Relaxed surfaces of GdCo2AsN (Cmcm)

Miller indices refer to the conventional cell with roughly a = 3.6 Å, b = 11.0 Å, c = 6.9 Å. A slab's termination, or an adsorbate's site, needn't be the most stable one. Unless it was free, the lattice is the bulk crystal's, which may come from another functional.

A (112) slab (6 As, 12 Co, 6 Gd and 6 N atoms, net moment 1.9 μB), relaxed in RPBE with the first 14 atoms held:
30
Lattice="5.8508 0 0 2.2573 9.7763 0 0 0 21.5649" pbc="T T F"
As 7.778 9.269 6.476
Co 6.443 7.377 6.797
N 3.607 2.547 6.978
Co 5.185 1.767 7.09
Gd 4.587 4.853 7.104
N 4.72 7.368 7.09
Gd 2.602 0.152 7.209
Co 1.996 3.137 7.411
As 1.704 5.458 7.573
Co 3.031 7.498 7.672
Co 7.578 9.647 8.884
As 0.776 1.888 8.968
Co 6.441 4.26 9.386
Gd 5.678 7.255 9.449
N 3.601 0.009 9.546
Gd 3.751 2.561 9.609
N 4.682 4.905 9.556
Co 2.921 5.594 9.68
As 2.812 7.933 10.097
Co 1.88 0.21 10.196
Co 6.384 2.322 11.404
As 1.857 4.357 11.505
Co 1.575 6.687 11.673
Gd 6.83 9.659 11.861
N 4.701 2.433 11.988
Gd 4.83 4.96 11.957
Co 4.225 8.056 11.982
N 5.806 7.274 12.094
Co 2.981 2.445 12.268
As 1.649 0.555 12.605

A (112) slab with N added as an adsorbate (6 As, 12 Co, 6 Gd and 7 N atoms, net moment 0.5 μB), relaxed in RPBE with the first 16 atoms held:
31
Lattice="5.8508 0 0 2.2573 9.7763 0 0 0 21.5649" pbc="T T F"
As 1.668 0.54 6.47
Co 3.001 2.434 6.781
N 5.823 7.261 6.964
N 4.723 2.418 7.071
Gd 4.858 4.944 7.085
Co 4.243 8.04 7.073
Gd 6.845 9.646 7.198
Co 1.588 6.669 7.395
As 1.884 4.345 7.562
Co 0.557 2.311 7.663
Co 1.874 0.166 8.884
As 2.817 7.917 8.956
Gd 3.767 2.547 9.435
Co 2.995 5.557 9.382
N 4.711 4.882 9.501
N 5.862 9.765 9.506
Gd 5.673 7.245 9.605
Co 6.489 4.23 9.671
As 0.73 1.849 10.028
Co 7.577 9.597 10.21
As 1.745 5.504 11.423
Co 3.078 7.515 11.427
Gd 2.653 0.241 11.834
N 3.527 2.482 11.823
Co 1.699 3.142 11.876
Gd 4.576 4.695 12.035
N 4.734 7.379 12.01
Co 5.312 1.86 12.115
Co 6.441 7.348 12.246
As 7.771 9.243 12.616
N 6.181 3.128 12.937

A (112) slab (6 As, 12 Co, 6 Gd and 6 N atoms, net moment 1.8 μB), relaxed in RPBE with the first 16 atoms held:
30
Lattice="5.8508 0 0 2.2573 9.7763 0 0 0 21.5649" pbc="T T F"
As 1.668 0.54 6.47
Co 3.001 2.434 6.781
N 5.823 7.261 6.964
N 4.723 2.418 7.071
Gd 4.858 4.944 7.085
Co 4.243 8.04 7.073
Gd 6.845 9.646 7.198
Co 1.588 6.669 7.395
As 1.884 4.345 7.562
Co 0.557 2.311 7.663
Co 1.874 0.166 8.884
As 2.817 7.917 8.956
Gd 3.767 2.547 9.435
Co 2.995 5.557 9.382
N 4.711 4.882 9.501
N 5.862 9.765 9.506
Gd 5.686 7.25 9.594
Co 6.489 4.228 9.673
As 0.777 1.875 10.087
Co 7.572 9.601 10.184
Co 3.045 7.489 11.395
As 1.717 5.449 11.49
Co 1.998 3.123 11.655
Gd 2.607 0.144 11.85
Gd 4.6 4.843 11.944
Co 5.194 1.755 11.967
N 4.73 7.361 11.971
N 3.615 2.536 12.081
Co 6.451 7.367 12.255
As 7.786 9.255 12.593
